Relaxed structures from a DFT study of the Σ51 (551)[1-10] symmetric tilt grain boundary in fcc Rh

They can include metastable forms and reference structures, such as a clean host or a free molecule. Learned potentials proposed many of the starting structures, and made any amorphous part.

One form of the boundary (Rh46), relaxed in r2SCAN:
{"group": "Cmcm", "cell": {"a": 2.687, "b": 19.192, "c": 24.971}, "sites": [["Rh", "4c", 0, 0.0217, 0.25], ["Rh", "4c", 0, 0.1015, 0.75], ["Rh", "4c", 0, 0.2563, 0.75], ["Rh", "8f", 0, 0.078, 0.62], ["Rh", "8f", 0, 0.0976, 0.5118], ["Rh", "8f", 0, 0.1176, 0.0937], ["Rh", "8f", 0, 0.1406, 0.1992], ["Rh", "8f", 0, 0.2748, 0.6369], ["Rh", "8f", 0, 0.2946, 0.5311], ["Rh", "8f", 0, 0.314, 0.0749], ["Rh", "8f", 0, 0.3301, 0.1801], ["Rh", "8f", 0, 0.4693, 0.6588], ["Rh", "8f", 0, 0.4912, 0.5538]]}

One form of the boundary (Rh48), relaxed in r2SCAN:
{"group": "Cmc2_1", "cell": {"a": 2.687, "b": 19.192, "c": 25.966}, "sites": [["Rh", "4a", 0, 0.0295, 0.3001], ["Rh", "4a", 0, 0.0505, 0.9282], ["Rh", "4a", 0, 0.0693, 0.0282], ["Rh", "4a", 0, 0.0859, 0.1307], ["Rh", "4a", 0, 0.0965, 0.7568], ["Rh", "4a", 0, 0.1067, 0.6513], ["Rh", "4a", 0, 0.1115, 0.2289], ["Rh", "4a", 0, 0.1268, 0.5485], ["Rh", "4a", 0, 0.1472, 0.4463], ["Rh", "4a", 0, 0.1621, 0.3445], ["Rh", "4a", 0, 0.2448, 0.9037], ["Rh", "4a", 0, 0.2646, 0.0068], ["Rh", "4a", 0, 0.2845, 0.7682], ["Rh", "4a", 0, 0.2855, 0.1084], ["Rh", "4a", 0, 0.3036, 0.21], ["Rh", "4a", 0, 0.3038, 0.6681], ["Rh", "4a", 0, 0.3051, 0.3235], ["Rh", "4a", 0, 0.3238, 0.5679], ["Rh", "4a", 0, 0.342, 0.4644], ["Rh", "4a", 0, 0.4287, 0.3443], ["Rh", "4a", 0, 0.4427, 0.8856], ["Rh", "4a", 0, 0.4604, 0.9881], ["Rh", "4a", 0, 0.4804, 0.0902], ["Rh", "4a", 0, 0.4975, 0.1979]]}

One form of the boundary (Rh44), relaxed in r2SCAN:
{"group": "Cmcm", "cell": {"a": 2.687, "b": 19.192, "c": 23.993}, "sites": [["Rh", "4c", 0, 0.2405, 0.25], ["Rh", "4c", 0, 0.4451, 0.25], ["Rh", "8f", 0, 0.009, 0.056], ["Rh", "8f", 0, 0.0252, 0.1715], ["Rh", "8f", 0, 0.1618, 0.6935], ["Rh", "8f", 0, 0.185, 0.5788], ["Rh", "8f", 0, 0.2058, 0.032], ["Rh", "8f", 0, 0.2275, 0.1409], ["Rh", "8f", 0, 0.3635, 0.7003], ["Rh", "8f", 0, 0.3842, 0.5962], ["Rh", "8f", 0, 0.4025, 0.0134], ["Rh", "8f", 0, 0.4213, 0.125]]}

The cleaved cell (Rh46, net moment 3.2 μB), relaxed in r2SCAN:
46
Lattice="2.6874 0 0 -1.3437 9.5961 0 0 0 37.971" pbc="T T F"
Rh 1.314 0.891 7.038
Rh 1.314 4.673 7.551
Rh 1.314 8.458 8.014
Rh -0.03 2.627 8.48
Rh -0.03 6.411 8.978
Rh 1.314 0.564 9.578
Rh 1.314 4.299 10.093
Rh 1.314 8.044 10.63
Rh -0.03 2.224 11.189
Rh -0.03 5.997 11.691
Rh 1.314 0.168 12.206
Rh 1.314 3.94 12.735
Rh 1.314 7.714 13.255
Rh -0.03 1.864 13.816
Rh -0.03 5.63 14.321
Rh -0.03 9.399 14.891
Rh 1.314 3.547 15.417
Rh 1.314 7.32 15.894
Rh -0.03 1.478 16.518
Rh -0.03 5.256 16.954
Rh -0.03 8.992 17.514
Rh 1.314 3.237 18.038
Rh 1.314 6.878 18.524
Rh -0.03 1.93 19.788
Rh -0.03 4.891 19.789
Rh 1.314 9.16 19.792
Rh 1.314 6.866 21.055
Rh 1.314 3.236 21.54
Rh -0.03 8.97 22.067
Rh -0.03 5.243 22.612
Rh -0.03 1.462 23.021
Rh 1.314 7.309 23.682
Rh 1.314 3.536 24.161
Rh -0.03 9.408 24.692
Rh -0.03 5.627 25.265
Rh -0.03 1.85 25.761
Rh 1.314 7.686 26.304
Rh 1.314 3.901 26.798
Rh 1.314 0.126 27.337
Rh -0.03 5.973 27.889
Rh -0.03 2.24 28.385
Rh 1.314 8.091 29.004
Rh 1.314 4.312 29.508
Rh 1.314 0.549 29.957
Rh -0.03 6.359 30.435
Rh -0.03 2.568 30.933

The cleaved cell (Rh46, net moment 3.9 μB), relaxed in r2SCAN:
46
Lattice="2.6874 0 0 -1.3437 9.5961 0 0 0 37.971" pbc="T T F"
Rh -0.03 6.321 6.763
Rh 1.314 0.532 7.29
Rh 1.314 4.299 7.753
Rh 1.314 8.067 8.185
Rh -0.03 2.245 8.748
Rh -0.03 5.984 9.314
Rh 1.314 0.134 9.832
Rh 1.314 3.884 10.39
Rh 1.314 7.668 10.886
Rh -0.03 1.838 11.445
Rh -0.03 5.616 11.934
Rh -0.03 9.389 12.474
Rh 1.314 3.541 13.023
Rh 1.314 7.303 13.511
Rh -0.03 1.458 14.129
Rh -0.03 5.229 14.59
Rh -0.03 8.98 15.123
Rh 1.314 3.206 15.65
Rh 1.314 6.866 16.132
Rh -0.03 1.916 17.417
Rh -0.03 4.88 17.387
Rh 1.314 9.145 17.4
Rh 1.314 6.863 18.666
Rh 1.314 3.241 19.153
Rh -0.03 8.98 19.674
Rh -0.03 5.251 20.238
Rh -0.03 1.47 20.656
Rh 1.314 7.313 21.297
Rh 1.314 3.542 21.78
Rh -0.03 9.398 22.303
Rh -0.03 5.628 22.876
Rh -0.03 1.854 23.36
Rh 1.314 7.704 23.933
Rh 1.314 3.922 24.446
Rh 1.314 0.164 24.971
Rh -0.03 5.995 25.51
Rh -0.03 2.219 26.024
Rh 1.314 8.045 26.576
Rh 1.314 4.31 27.084
Rh 1.314 0.536 27.603
Rh -0.03 6.375 28.226
Rh -0.03 2.612 28.66
Rh 1.314 8.469 29.192
Rh 1.314 4.659 29.725
Rh 1.314 0.908 30.227
Rh -0.03 2.948 31.208
